Relaxed surfaces of As2Te3 (P63cm)

Miller indices refer to the conventional cell with roughly a = 6.9 Å, c = 8.2 Å. A slab's termination, or an adsorbate's site, needn't be the most stable one. Unless it was free, the lattice is the bulk crystal's, which may come from another functional.

A (0001) slab (8 As and 12 Te atoms), relaxed in r2SCAN+rVV10 with the first 10 atoms held:
20
Lattice="6.8666 0 0 -3.4333 5.9466 0 0 0 27.333" pbc="T T F"
Te 4.581 0 11.038
Te 1.143 1.98 11.038
Te -2.29 3.967 11.038
As 3.433 1.982 12.388
As 0 3.964 12.388
Te 2.286 0 14.945
Te -1.143 1.98 14.945
Te 2.29 3.967 14.945
As 3.433 1.982 16.295
As 0 3.964 16.295
Te 2.407 0 6.92
Te -1.203 2.084 6.92
Te 2.23 3.862 6.92
As 3.433 1.982 8.294
As 0 3.964 8.294
Te 4.489 0 19.048
Te 1.189 2.059 19.048
Te -2.244 3.887 19.048
As 3.433 1.982 20.416
As 0 3.964 20.416

A (10-13) slab (20 As and 30 Te atoms), relaxed in r2SCAN+rVV10 with the first 19 atoms held:
50
Lattice="6.8666 0 0 3.4333 19.4766 0 0 0 27.0308" pbc="T T F"
As 6.867 11.248 11.549
Te 8.01 17.719 11.507
As 3.433 0.602 11.947
Te 2.29 7.077 11.902
Te 4.581 15.905 12.301
Te 5.724 5.257 12.7
As 3.433 18.263 12.742
As 6.867 7.617 13.14
Te 8.01 14.092 13.095
Te 2.286 3.444 13.494
As 3.433 5.801 13.935
Te 4.576 12.272 13.893
Te 5.724 1.63 14.288
As 3.433 14.631 14.333
Te 8.014 10.458 14.687
As 6.867 12.816 15.128
Te 5.724 19.287 15.086
As 3.433 2.17 15.526
Te 4.576 8.645 15.482
Te 9.172 17.908 7.349
Te 5.843 16.096 8.024
Te 4.525 5.483 8.556
Te 9.316 14.25 8.626
As 7.05 18.21 8.801
Te 1.006 3.74 9.129
As 3.546 16.537 9.248
Te 5.662 12.348 9.499
Te 4.476 1.89 9.899
As 6.643 5.806 10.05
Te 2.192 10.693 10.181
As 3.256 4.159 10.443
As 3.415 12.956 10.711
Te 1.103 0.088 10.754
Te 5.656 8.922 11.197
Te 1.374 6.734 16.007
Te 9.184 17.511 16.084
As 0.13 0.336 16.535
As 6.829 9.372 16.739
Te 5.657 15.645 16.974
Te 4.767 4.937 17.055
As 3.496 7.242 17.423
Te 9.044 13.707 17.44
Te 5.546 11.707 17.786
Te 1.253 3.377 18.022
As 3.304 16.122 18.089
As 6.721 13.897 18.668
Te 4.749 1.363 18.791
As 3.623 3.742 19.118
Te 4.668 18.988 19.098
As 7.129 1.771 19.898
